Relaxed structures from a DFT study of interstitial H in amorphous Ga-Zn oxide (Ga:Zn = 2:1)

They can include metastable forms and reference structures, such as a clean host or a free molecule. Learned potentials proposed many of the starting structures, and made any amorphous part.

A periodic cell (Ga48HO96Zn24, charge +1), relaxed in HSE06:
169
Lattice="12.6909 0 0 0 12.6909 0 0 0 12.6909" pbc="T T T"
Ga 10.411 2.017 0.043
O 3.883 2.389 0.108
Ga 10.382 11.569 0.141
O 11.538 0.466 0.153
O 3.408 6.309 0.309
O 5.376 9.281 0.304
O 8.239 9.877 0.34
Ga 7.671 0.656 0.506
Ga 5.556 3.011 0.46
Ga 7.492 5.523 0.638
O 7.309 7.329 0.628
Zn 1.011 10.403 0.598
Ga 8.935 8.201 0.682
O 1.177 4.187 0.788
Ga 2.271 2.715 0.879
O 2.601 9.149 0.979
O 3.58 11.983 0.957
O 8.889 1.872 1.06
Ga 4.105 10.25 1.189
O 12.342 8.918 1.304
O 11.273 2.757 1.513
O 11.581 5.811 1.521
Ga 12.346 4.147 1.813
Ga 0.243 7.208 1.827
O 10.09 10.827 1.816
O 1.555 1.343 1.918
Zn 5.913 8.135 1.922
O 7.159 12.235 1.891
Ga 3.277 5.733 2.025
Ga 8.174 10.656 2.141
O 6.072 3.099 2.282
O 0.599 11.496 2.272
O 3.317 3.916 2.412
O 8.084 5.381 2.369
O 9.67 8.109 2.354
Ga 2.867 0.12 2.469
Ga 12.606 0.524 2.528
O 1.832 6.723 2.633
Ga 11.127 9.22 2.678
Zn 9.776 2.045 2.777
O 4.615 6.882 2.797
O 7.101 9.314 2.914
O 4.348 1.098 2.955
Zn 2.969 8.379 2.978
O 4.326 9.845 2.978
O 10.813 0.459 3.063
Zn 5.955 0.057 3.273
Ga 7.312 4.024 3.28
Ga 4.514 2.889 3.36
O 0.023 4.105 3.569
Zn 9.036 6.679 3.585
O 12.06 7.607 3.63
O 8.577 2.887 3.978
Ga 0.946 10.795 4.048
O 8.639 10.998 4.031
O 2.534 11.895 4.016
O 11.59 10.339 4.128
Ga 10.314 11.74 4.129
O 1.646 9.093 4.241
O 0.396 1.045 4.29
Zn 11.925 5.718 4.313
Zn 5.214 6.223 4.479
O 10.094 5.4 4.648
Ga 7.748 9.459 4.629
Ga 12.669 2.736 4.745
O 6.602 4.894 4.72
Zn 4.06 10.846 4.667
O 5.044 2.845 5.077
O 8.454 7.847 5.08
Ga 0.554 7.912 5.106
O 5.551 12.249 5.082
Ga 9.478 3.821 5.307
O 10.938 2.666 5.473
O 3.572 5.425 5.498
O 0.68 6.15 5.569
Zn 1.609 0.363 5.681
O 0.799 11.207 5.914
O 10.458 12.262 5.924
O 1.188 3.218 5.995
Ga 1.927 4.92 6.049
Zn 4.78 1.244 6.084
O 5.421 7.263 6.13
O 6.679 9.862 6.104
Ga 6.426 3.69 6.204
H 10.334 6.132 6.157
O 3.718 9.849 6.296
Zn 11.725 10.307 6.359
Ga 10.913 1.216 6.607
Ga 6.39 11.631 6.625
O 3.148 0.604 6.708
O 8.329 3.997 6.691
O 12.607 8.592 6.71
O 9.726 9.686 6.737
Ga 9.103 7.971 6.807
Ga 5.205 8.935 6.768
Ga 4.414 6.005 7.031
O 7.998 12.355 7.049
O 6.449 2.009 7.074
O 10.229 6.512 7.053
O 12.664 1.138 7.237
Zn 2.056 10.345 7.164
Ga 9.506 11.356 7.49
O 5.594 4.71 7.573
Ga 7.892 1.34 7.948
Ga 0.955 2.929 7.902
O 2.088 4.527 7.872
O 9.752 1.514 8.01
Zn 8.774 5.32 8.034
O 5.288 11.681 8.048
O 3.306 6.87 8.194
O 11.458 11.265 8.165
O 8.089 7.295 8.255
Ga 0.061 8.158 8.509
Zn 3.106 0.512 8.593
O 12.039 3.51 8.608
O 5.307 8.691 8.631
Ga 0.052 12.544 8.553
O 1.717 9.112 8.754
O 1.656 11.701 8.824
O 1.95 1.968 9.082
Ga 2.133 5.815 9.179
O 0.436 6.508 9.169
Ga 3.501 8.45 9.292
O 9.072 11.06 9.301
Ga 5.94 4.387 9.374
Zn 11.736 5.185 9.447
Ga 6.638 7.61 9.353
Zn 10.982 2.148 9.465
O 7.706 3.933 9.498
O 11.27 8.513 9.622
O 7.375 0.866 9.66
O 9.823 5.583 9.748
Zn 10.825 10.433 9.839
Ga 5.006 11.32 9.778
O 5.789 6.118 10.046
O 12.051 0.612 10.076
Zn 9.52 7.575 10.081
O 4.811 3.217 10.165
O 3.66 10.144 10.217
O 4.203 0.257 10.319
Ga 1.822 10.531 10.322
Ga 8.034 12.028 10.395
Zn 5.747 1.56 10.456
Zn 2.849 2.927 10.471
Ga 9.002 4.188 10.725
O 2.196 4.777 10.716
O 3.238 7.372 10.734
O 7.634 8.376 10.684
O 6.491 11.064 10.879
O 10.029 2.686 11.081
O 11.894 4.941 11.486
O 1.143 9.237 11.467
Ga 0.329 0.567 11.616
Zn 4.646 6.005 11.611
O 11.242 10.503 11.69
O 1.471 11.804 11.748
Zn 11.974 8.651 11.813
O 1.629 1.839 11.91
Ga 6.819 9.52 11.894
Zn 3.209 0.39 12.031
Ga 0.959 5.232 11.959
O 10.214 7.565 12.139
O 8.839 12.395 12.057
O 6.41 1.6 12.334
Ga 2.376 7.885 12.282
O 9.033 4.981 12.41
O 6.022 4.713 12.627
Ga 10.71 5.819 12.554
O 0.762 6.945 12.618

A periodic cell (Ga48HO96Zn24, charge +1), relaxed in r2SCAN:
169
Lattice="12.6909 0 0 0 12.6909 0 0 0 12.6909" pbc="T T T"
Ga 10.458 2.01 0.122
Ga 10.415 11.52 0.119
O 11.598 0.441 0.242
O 3.893 2.346 0.19
O 3.24 6.174 0.241
O 5.351 9.225 0.264
O 8.236 9.882 0.312
Ga 7.713 0.681 0.502
Ga 5.553 3.015 0.509
Ga 7.438 5.549 0.644
O 7.301 7.36 0.627
Zn 0.937 10.42 0.633
Ga 8.944 8.215 0.699
O 1.145 4.207 0.827
Ga 2.271 2.749 0.915
O 2.539 9.181 0.902
O 3.638 12.006 0.936
O 8.909 1.909 1.104
Ga 4.078 10.245 1.08
O 12.342 8.938 1.324
O 11.537 5.818 1.536
O 11.352 2.684 1.63
O 10.107 10.795 1.792
O 1.539 1.336 1.872
Ga 12.323 4.18 1.894
Ga 0.194 7.212 1.856
Zn 5.875 8.175 1.948
O 7.187 12.257 1.885
Ga 3.238 5.711 2.002
Ga 8.195 10.671 2.131
O 6.043 3.062 2.338
O 0.588 11.527 2.273
Ga 2.843 0.116 2.435
Ga 12.529 0.558 2.424
O 3.273 3.897 2.445
O 8.002 5.388 2.381
O 9.666 8.119 2.373
O 1.81 6.735 2.623
O 4.606 6.833 2.749
Ga 11.125 9.239 2.708
Zn 9.721 2.002 2.865
Zn 2.928 8.378 2.927
O 7.103 9.338 2.91
O 4.342 9.757 2.857
O 4.323 1.089 2.978
O 10.758 0.427 3.073
Zn 5.968 0.106 3.238
Ga 7.299 4.004 3.304
Ga 4.471 2.874 3.417
Zn 9.018 6.67 3.553
O 0.008 4.209 3.651
O 12.029 7.604 3.659
O 8.674 10.994 4.03
O 2.575 11.875 3.981
O 8.496 2.817 4.051
Ga 0.958 10.827 4.051
O 0.349 1.054 4.226
O 1.643 9.105 4.208
O 11.622 10.348 4.161
Ga 10.343 11.737 4.201
O 9.982 5.295 4.497
Zn 11.769 5.766 4.537
Zn 5.175 6.184 4.451
Zn 4.162 10.825 4.482
Ga 7.793 9.453 4.615
Ga 12.603 2.74 4.693
O 6.526 4.814 4.753
O 8.479 7.826 5.06
Ga 0.572 7.923 5.088
O 5.595 12.24 5.052
O 4.883 2.797 5.176
Ga 9.419 3.812 5.344
O 10.906 2.672 5.504
O 3.528 5.42 5.464
O 0.643 6.157 5.619
Zn 1.523 0.453 5.66
O 1.192 3.122 5.935
Ga 1.883 4.857 5.948
O 0.862 11.246 5.92
O 10.477 12.278 5.979
Zn 4.712 1.121 6.075
O 5.397 7.198 6.115
O 6.774 9.831 6.128
O 3.871 9.882 6.111
Ga 6.353 3.644 6.245
Zn 11.875 10.323 6.455
Ga 6.4 11.597 6.622
O 3.103 0.306 6.736
Ga 10.895 1.239 6.661
Ga 5.258 8.899 6.695
O 9.821 9.682 6.725
O 8.318 4.023 6.773
Ga 9.154 7.97 6.767
O 0.016 8.565 6.763
Ga 4.347 5.972 7.033
O 6.42 1.96 7.078
O 10.462 6.697 7.149
Zn 2.492 10.859 7.063
O 8.001 12.335 7.064
O 12.668 1.117 7.254
Ga 9.525 11.336 7.492
O 5.519 4.665 7.597
O 2.004 4.504 7.785
Ga 0.897 2.905 7.86
Zn 8.992 5.405 7.91
H 1.565 8.734 7.912
Ga 7.865 1.316 7.985
O 5.251 11.653 8.028
O 9.73 1.501 8.067
O 8.072 7.229 8.146
Ga 11.828 7.564 8.065
O 11.495 11.253 8.208
O 3.287 6.814 8.265
O 2.18 9.299 8.412
O 11.979 3.447 8.601
O 5.356 8.672 8.568
Ga 0.061 12.544 8.613
Zn 3.148 0.575 8.655
O 1.691 11.778 8.931
O 1.956 2.001 9.03
Ga 1.942 5.814 9.043
O 0.23 6.469 9.062
Ga 6.651 7.546 9.277
Ga 3.625 8.467 9.301
O 9.098 11.025 9.305
Ga 5.896 4.36 9.396
Zn 10.941 2.103 9.53
Zn 11.685 5.028 9.595
O 11.018 8.391 9.55
O 7.326 0.769 9.665
O 7.527 3.591 9.701
O 9.719 5.463 9.752
Zn 10.843 10.324 9.813
Ga 5.052 11.372 9.8
O 12.06 0.613 10.142
O 5.841 6.085 10.064
O 4.713 3.24 10.216
Zn 9.392 7.507 10.161
O 4.25 0.314 10.329
O 3.721 10.191 10.287
Zn 2.774 2.995 10.445
Ga 1.897 10.611 10.383
Ga 8.066 11.979 10.417
Zn 5.811 1.665 10.463
O 2.063 4.844 10.622
O 7.61 8.328 10.639
Ga 8.889 4.084 10.757
O 3.429 7.48 10.811
O 6.517 11.034 10.901
O 10.047 2.664 11.157
O 1.145 9.173 11.241
O 11.884 4.913 11.553
Zn 4.619 6.014 11.607
Ga 0.378 0.581 11.662
Zn 12.009 8.573 11.744
O 11.281 10.444 11.669
O 1.472 11.787 11.849
O 1.657 1.892 11.882
Ga 6.809 9.454 11.879
Ga 0.974 5.274 12.008
Zn 3.315 0.488 12.062
O 8.897 12.415 12.06
O 10.203 7.542 12.152
Ga 2.342 7.914 12.216
O 6.442 1.639 12.349
O 8.973 4.956 12.42
Ga 10.654 5.786 12.578
O 0.692 7.011 12.588
O 5.943 4.741 12.678

A periodic cell (Ga48HO96Zn24, charge +1), relaxed in HSE06:
169
Lattice="12.6909 0 0 0 12.6909 0 0 0 12.6909" pbc="T T T"
Ga 10.459 2.007 0.11
Ga 10.41 11.529 0.105
O 11.584 0.441 0.211
O 3.897 2.353 0.202
O 3.237 6.168 0.24
O 5.362 9.241 0.267
O 8.234 9.877 0.315
Ga 7.711 0.674 0.496
Ga 5.554 3.02 0.515
O 7.308 7.356 0.638
Ga 7.447 5.548 0.652
Ga 8.942 8.216 0.703
Zn 0.959 10.431 0.652
O 1.142 4.188 0.816
Ga 2.271 2.739 0.915
O 2.547 9.183 0.897
O 3.628 11.998 0.939
O 8.918 1.886 1.091
Ga 4.083 10.243 1.082
O 12.347 8.941 1.32
O 11.555 5.815 1.531
O 11.341 2.696 1.608
O 10.106 10.803 1.779
O 1.546 1.329 1.882
Ga 12.325 4.173 1.883
Ga 0.2 7.216 1.854
O 7.195 12.26 1.885
Ga 3.242 5.713 1.998
Zn 5.88 8.183 1.95
Ga 8.2 10.675 2.127
O 6.041 3.069 2.342
O 0.59 11.522 2.293
Ga 2.86 0.118 2.442
O 3.278 3.903 2.446
O 7.998 5.386 2.388
O 9.674 8.125 2.371
Ga 12.556 0.547 2.468
O 1.814 6.735 2.612
Ga 11.128 9.247 2.697
Zn 9.734 2.003 2.844
O 4.603 6.832 2.756
Zn 2.935 8.373 2.931
O 7.113 9.346 2.909
O 4.346 9.756 2.852
O 4.335 1.091 2.976
O 10.783 0.432 3.085
Zn 5.987 0.121 3.246
Ga 7.299 4.003 3.307
Ga 4.471 2.876 3.416
O 12.685 4.191 3.64
Zn 9.021 6.673 3.56
O 12.039 7.608 3.647
O 8.511 2.827 4.034
O 8.685 10.993 4.022
O 2.582 11.869 3.976
Ga 0.973 10.819 4.059
O 0.37 1.07 4.241
O 1.645 9.097 4.213
O 11.622 10.347 4.152
Ga 10.35 11.735 4.198
O 9.986 5.3 4.507
Zn 11.777 5.764 4.501
Zn 5.155 6.172 4.465
Zn 4.166 10.821 4.483
Ga 7.801 9.459 4.61
Ga 12.599 2.746 4.707
O 6.512 4.8 4.75
O 8.477 7.836 5.061
Ga 0.566 7.922 5.086
O 5.601 12.239 5.052
O 4.875 2.794 5.172
Ga 9.42 3.813 5.338
O 10.903 2.668 5.507
O 3.519 5.414 5.491
O 0.644 6.157 5.6
Zn 1.512 0.448 5.689
O 1.176 3.135 5.949
O 0.866 11.238 5.917
Ga 1.872 4.864 5.96
O 10.474 12.279 5.973
Zn 4.712 1.118 6.072
O 5.376 7.193 6.124
O 6.768 9.828 6.114
O 3.884 9.88 6.112
Ga 6.348 3.645 6.247
Zn 11.873 10.319 6.455
Ga 6.401 11.587 6.616
O 3.104 0.302 6.749
Ga 10.892 1.235 6.659
Ga 5.263 8.893 6.698
O 9.81 9.683 6.724
O 8.317 4.032 6.759
Ga 9.143 7.975 6.769
O 0.008 8.559 6.757
O 6.43 1.959 7.064
Ga 4.341 5.968 7.051
Zn 2.503 10.853 7.062
O 7.999 12.327 7.053
O 10.446 6.706 7.152
O 12.66 1.112 7.258
Ga 9.523 11.336 7.484
O 5.515 4.659 7.602
O 1.982 4.51 7.79
Ga 0.883 2.912 7.868
Zn 8.984 5.415 7.906
H 1.57 8.732 7.91
Ga 7.861 1.299 7.973
O 5.27 11.641 8.029
O 9.723 1.494 8.056
O 8.056 7.235 8.138
Ga 11.815 7.565 8.058
O 11.487 11.254 8.201
O 3.284 6.802 8.289
O 2.189 9.29 8.402
O 11.97 3.444 8.609
O 5.351 8.661 8.566
Ga 0.051 12.536 8.613
Zn 3.123 0.573 8.669
O 1.675 11.77 8.94
O 1.956 2.017 9.026
Ga 1.922 5.816 9.042
O 0.216 6.467 9.045
Ga 6.65 7.548 9.28
Ga 3.624 8.464 9.305
O 9.092 11.04 9.293
Ga 5.898 4.362 9.4
Zn 10.931 2.092 9.526
O 10.999 8.389 9.531
Zn 11.68 5.028 9.601
O 7.324 0.77 9.655
O 7.524 3.606 9.723
O 9.712 5.465 9.753
Zn 10.823 10.311 9.801
Ga 5.05 11.372 9.794
O 12.073 0.62 10.135
O 5.84 6.086 10.058
O 4.715 3.242 10.212
Zn 9.394 7.5 10.171
O 4.252 0.309 10.329
O 3.716 10.198 10.271
Zn 2.774 3.01 10.437
Ga 1.897 10.607 10.39
Ga 8.058 11.981 10.406
Zn 5.812 1.666 10.472
O 2.051 4.856 10.622
O 7.604 8.323 10.645
Ga 8.892 4.093 10.763
O 3.455 7.505 10.832
O 6.518 11.027 10.886
O 10.051 2.678 11.155
O 1.15 9.161 11.228
O 11.889 4.931 11.557
Zn 4.627 6.023 11.612
Ga 0.378 0.571 11.659
O 11.261 10.445 11.657
Zn 12.013 8.597 11.777
O 1.672 1.865 11.887
Ga 6.814 9.461 11.878
O 1.456 11.771 11.851
Ga 0.976 5.279 12.018
Zn 3.323 0.494 12.068
O 8.881 12.405 12.051
O 10.204 7.543 12.163
Ga 2.343 7.916 12.215
O 6.44 1.641 12.36
O 8.979 4.966 12.424
Ga 10.659 5.792 12.583
O 0.702 7.013 12.594
O 5.954 4.741 12.689

A periodic cell (Ga48HO96Zn24, charge +1), relaxed in r2SCAN:
169
Lattice="12.6909 0 0 0 12.6909 0 0 0 12.6909" pbc="T T T"
Ga 10.449 2.015 0.11
O 3.892 2.291 0.142
Ga 10.404 11.553 0.118
O 11.578 0.453 0.204
O 3.388 6.365 0.269
O 5.379 9.207 0.271
O 8.243 9.871 0.314
Ga 5.55 2.99 0.422
Ga 7.703 0.668 0.503
Zn 0.98 10.411 0.525
O 7.31 7.32 0.634
Ga 7.441 5.512 0.692
Ga 8.933 8.198 0.683
Ga 2.246 2.719 0.816
O 1.145 4.199 0.82
O 2.571 9.137 0.925
O 3.578 11.945 0.882
O 8.908 1.882 1.117
Ga 4.094 10.214 1.086
O 12.35 8.936 1.297
O 11.332 2.712 1.614
O 11.548 5.817 1.555
Ga 0.216 7.217 1.829
O 10.102 10.822 1.798
O 1.567 1.355 1.883
Ga 12.34 4.174 1.899
Zn 5.896 8.137 1.946
O 7.17 12.208 1.853
Ga 3.268 5.747 1.975
Ga 8.19 10.637 2.124
O 0.634 11.541 2.223
O 6.065 3.032 2.287
O 3.292 3.92 2.28
Ga 2.83 0.059 2.385
O 9.67 8.123 2.356
Ga 12.585 0.573 2.459
O 7.921 5.394 2.466
O 1.833 6.736 2.614
Ga 11.136 9.241 2.665
O 4.647 6.799 2.79
O 4.37 0.989 2.861
Zn 9.768 2.032 2.852
Zn 2.923 8.405 2.9
O 7.118 9.294 2.915
O 4.345 9.795 2.894
O 10.809 0.454 3.067
Ga 4.408 2.779 3.155
Zn 5.96 12.65 3.235
Ga 7.279 3.943 3.336
Zn 9.05 6.688 3.549
O 0.073 4.187 3.643
O 12.054 7.622 3.635
Ga 0.942 10.843 4.008
O 8.647 10.994 4.017
O 2.563 11.893 3.983
O 8.56 2.851 4.072
O 11.617 10.366 4.113
Ga 10.319 11.744 4.133
O 1.653 9.138 4.188
O 0.43 1.052 4.259
O 10.081 5.359 4.474
Zn 11.891 5.772 4.474
Zn 5.202 6.14 4.466
Ga 7.798 9.435 4.628
Zn 4.067 10.806 4.583
Ga 0.034 2.743 4.733
O 6.458 4.663 4.824
O 4.423 2.825 4.969
O 8.503 7.814 5.086
Ga 0.557 7.986 5.075
O 5.547 12.274 5.069
H 4.087 3.695 5.324
Ga 9.571 3.855 5.288
O 10.978 2.668 5.455
O 3.609 5.202 5.587
O 0.712 6.236 5.616
Zn 1.673 0.375 5.653
O 0.843 11.238 5.89
O 10.459 12.291 5.918
O 1.171 3.254 6.043
Zn 4.829 1.255 6.072
O 5.424 7.17 6.091
O 6.674 9.819 6.067
Ga 1.875 4.965 6.157
O 3.74 9.806 6.186
Zn 11.772 10.393 6.365
Ga 6.749 3.867 6.467
Ga 10.928 1.237 6.612
Ga 6.348 11.569 6.611
O 3.184 0.658 6.706
O 12.673 8.681 6.698
Ga 5.194 8.867 6.688
O 9.746 9.747 6.659
O 8.565 4.171 6.788
Ga 9.222 7.999 6.78
O 6.538 2.083 6.887
O 7.958 12.334 6.995
Ga 4.436 5.955 7.08
Zn 2.03 10.223 7.098
O 12.667 1.153 7.241
O 10.579 6.814 7.237
Ga 9.506 11.388 7.468
O 5.665 4.727 7.693
Ga 7.867 1.286 7.912
Ga 0.9 2.94 7.93
O 9.72 1.498 7.993
O 1.994 4.584 7.968
Zn 9.204 5.513 7.984
O 5.261 11.67 8.044
O 3.304 6.872 8.134
Ga 12.001 7.7 8.131
O 8.126 7.274 8.171
O 11.456 11.297 8.155
Zn 3.1 0.51 8.583
O 11.944 3.476 8.611
O 5.343 8.67 8.562
Ga 0.067 12.565 8.571
O 1.957 9.209 8.719
O 1.672 11.763 8.838
O 1.914 1.962 9.073
O 0.287 6.522 9.146
Ga 2.061 5.976 9.227
Ga 6.68 7.6 9.276
Ga 3.563 8.483 9.258
O 9.071 11.079 9.275
Zn 10.908 2.106 9.494
Ga 5.948 4.405 9.524
O 7.307 0.821 9.598
Zn 11.75 5.076 9.591
O 11.086 8.484 9.595
O 7.607 3.698 9.672
O 9.784 5.538 9.838
Zn 10.837 10.431 9.803
Ga 5.01 11.334 9.797
O 12.001 0.597 10.094
O 5.824 6.163 10.099
O 4.743 3.245 10.226
Zn 9.438 7.582 10.157
Ga 1.871 10.475 10.225
O 4.214 0.29 10.29
Zn 5.742 1.597 10.441
Zn 2.784 2.976 10.42
O 3.759 10.124 10.387
Ga 8.042 12.034 10.39
O 3.13 7.303 10.625
O 7.631 8.378 10.641
O 2.084 4.793 10.7
Ga 8.943 4.124 10.785
O 6.508 11.08 10.897
O 10.027 2.651 11.141
O 1.119 9.234 11.417
Ga 0.338 0.557 11.599
O 11.838 4.866 11.565
Zn 4.644 6.064 11.614
Zn 11.971 8.601 11.698
O 11.245 10.474 11.661
O 1.48 11.798 11.712
O 1.603 1.88 11.865
Ga 6.814 9.508 11.87
Zn 3.204 0.376 11.979
Ga 0.908 5.218 11.994
O 8.875 12.422 12.04
O 10.209 7.541 12.153
Ga 2.316 7.89 12.207
O 6.468 1.624 12.295
O 8.989 4.933 12.485
O 5.97 4.718 12.645
Ga 10.659 5.792 12.601
O 0.705 6.949 12.599

A periodic cell (Ga48HO96Zn24, charge +1), relaxed in HSE06:
169
Lattice="12.6909 0 0 0 12.6909 0 0 0 12.6909" pbc="T T T"
Ga 10.444 2.013 0.097
O 3.891 2.308 0.144
Ga 10.395 11.562 0.105
O 11.557 0.455 0.169
O 3.389 6.364 0.268
O 5.389 9.219 0.272
O 8.242 9.868 0.32
Ga 5.549 2.994 0.428
Ga 7.698 0.66 0.495
Zn 0.995 10.408 0.524
Ga 7.447 5.512 0.703
O 7.318 7.316 0.651
Ga 8.933 8.2 0.693
Ga 2.242 2.704 0.812
O 1.137 4.174 0.806
O 2.579 9.134 0.918
O 3.57 11.936 0.885
O 8.912 1.857 1.105
Ga 4.096 10.21 1.085
O 12.353 8.94 1.295
O 11.304 2.738 1.586
O 11.565 5.816 1.552
Ga 0.222 7.223 1.824
O 10.102 10.832 1.787
O 1.572 1.346 1.895
Ga 12.34 4.166 1.888
O 7.179 12.211 1.856
Ga 3.272 5.752 1.971
Zn 5.901 8.147 1.95
Ga 8.197 10.643 2.123
O 0.647 11.533 2.244
O 6.057 3.04 2.293
O 3.29 3.929 2.278
Ga 2.844 0.055 2.389
O 9.678 8.132 2.359
Ga 12.621 0.553 2.514
O 7.917 5.389 2.475
O 1.834 6.736 2.602
Ga 11.14 9.25 2.657
Zn 9.781 2.032 2.829
O 4.643 6.801 2.798
O 4.375 0.994 2.853
Zn 2.927 8.4 2.902
O 7.128 9.305 2.917
O 4.347 9.793 2.885
O 10.84 0.461 3.08
Ga 4.398 2.784 3.148
Zn 5.972 12.67 3.236
Ga 7.278 3.939 3.34
O 0.058 4.163 3.632
Zn 9.056 6.689 3.558
O 12.064 7.627 3.625
Ga 0.96 10.829 4.018
O 8.664 10.993 4.011
O 2.574 11.888 3.983
O 8.576 2.861 4.056
O 11.622 10.368 4.105
Ga 10.33 11.745 4.131
O 1.659 9.126 4.2
O 0.456 1.064 4.282
Zn 11.903 5.768 4.438
O 10.091 5.363 4.484
Zn 5.184 6.128 4.476
Ga 7.809 9.441 4.624
Zn 4.082 10.802 4.579
Ga 0.032 2.747 4.751
O 6.439 4.638 4.821
O 4.383 2.815 4.957
O 8.501 7.823 5.089
Ga 0.549 7.981 5.074
O 5.558 12.276 5.068
H 4.07 3.683 5.321
Ga 9.576 3.856 5.282
O 10.977 2.665 5.46
O 3.605 5.193 5.611
O 0.719 6.232 5.593
Zn 1.692 0.364 5.662
O 0.853 11.227 5.89
O 10.459 12.293 5.914
Zn 4.829 1.26 6.069
O 1.159 3.265 6.056
O 5.407 7.166 6.094
O 6.675 9.818 6.054
Ga 1.869 4.97 6.167
O 3.761 9.803 6.182
Zn 11.774 10.39 6.368
Ga 6.754 3.871 6.47
Ga 10.924 1.235 6.614
Ga 6.352 11.562 6.605
O 3.197 0.651 6.722
O 12.655 8.668 6.692
Ga 5.207 8.862 6.692
O 9.738 9.747 6.662
O 8.564 4.182 6.772
Ga 9.209 8.005 6.784
O 6.544 2.088 6.881
O 7.957 12.333 6.985
Ga 4.436 5.95 7.091
Zn 2.058 10.221 7.092
O 10.559 6.823 7.247
O 12.656 1.153 7.251
Ga 9.503 11.389 7.457
O 5.671 4.728 7.695
Ga 7.862 1.278 7.904
Ga 0.887 2.95 7.939
O 9.71 1.497 7.985
O 1.969 4.597 7.972
Zn 9.188 5.521 7.987
O 5.284 11.643 8.044
Ga 11.982 7.699 8.129
O 11.448 11.298 8.149
O 3.31 6.857 8.153
O 8.108 7.278 8.164
Zn 3.075 0.518 8.596
O 11.937 3.478 8.62
O 5.341 8.655 8.561
Ga 0.056 12.559 8.569
O 1.975 9.214 8.711
O 1.657 11.764 8.852
O 1.919 1.987 9.071
O 0.278 6.529 9.137
Ga 2.047 5.982 9.228
Ga 6.68 7.599 9.283
Ga 3.566 8.477 9.263
O 9.063 11.097 9.26
Zn 10.9 2.101 9.491
Ga 5.955 4.409 9.524
O 7.299 0.824 9.589
Zn 11.747 5.08 9.597
O 11.075 8.485 9.592
O 7.614 3.721 9.68
O 9.779 5.544 9.84
Zn 10.813 10.425 9.792
Ga 5.009 11.331 9.792
O 12.011 0.605 10.086
O 5.825 6.162 10.098
O 4.753 3.252 10.224
Zn 9.439 7.575 10.175
Ga 1.875 10.466 10.222
O 4.215 0.281 10.29
Zn 2.792 2.995 10.418
O 3.76 10.124 10.378
Ga 8.03 12.037 10.377
Zn 5.736 1.594 10.454
O 3.132 7.31 10.631
O 7.626 8.374 10.649
O 2.073 4.804 10.701
Ga 8.947 4.137 10.793
O 6.51 11.072 10.885
O 10.027 2.666 11.138
O 1.121 9.227 11.409
Ga 0.331 0.544 11.595
O 11.84 4.885 11.568
Zn 4.645 6.06 11.615
O 11.226 10.479 11.65
Zn 11.965 8.622 11.703
O 1.467 11.784 11.714
O 1.614 1.846 11.871
Ga 6.821 9.515 11.871
Zn 3.191 0.364 11.976
Ga 0.907 5.221 12.002
O 8.855 12.411 12.029
O 10.207 7.542 12.168
Ga 2.315 7.888 12.206
O 6.461 1.624 12.307
O 8.993 4.945 12.49
Ga 10.663 5.797 12.61
O 0.713 6.948 12.605
O 5.982 4.716 12.657
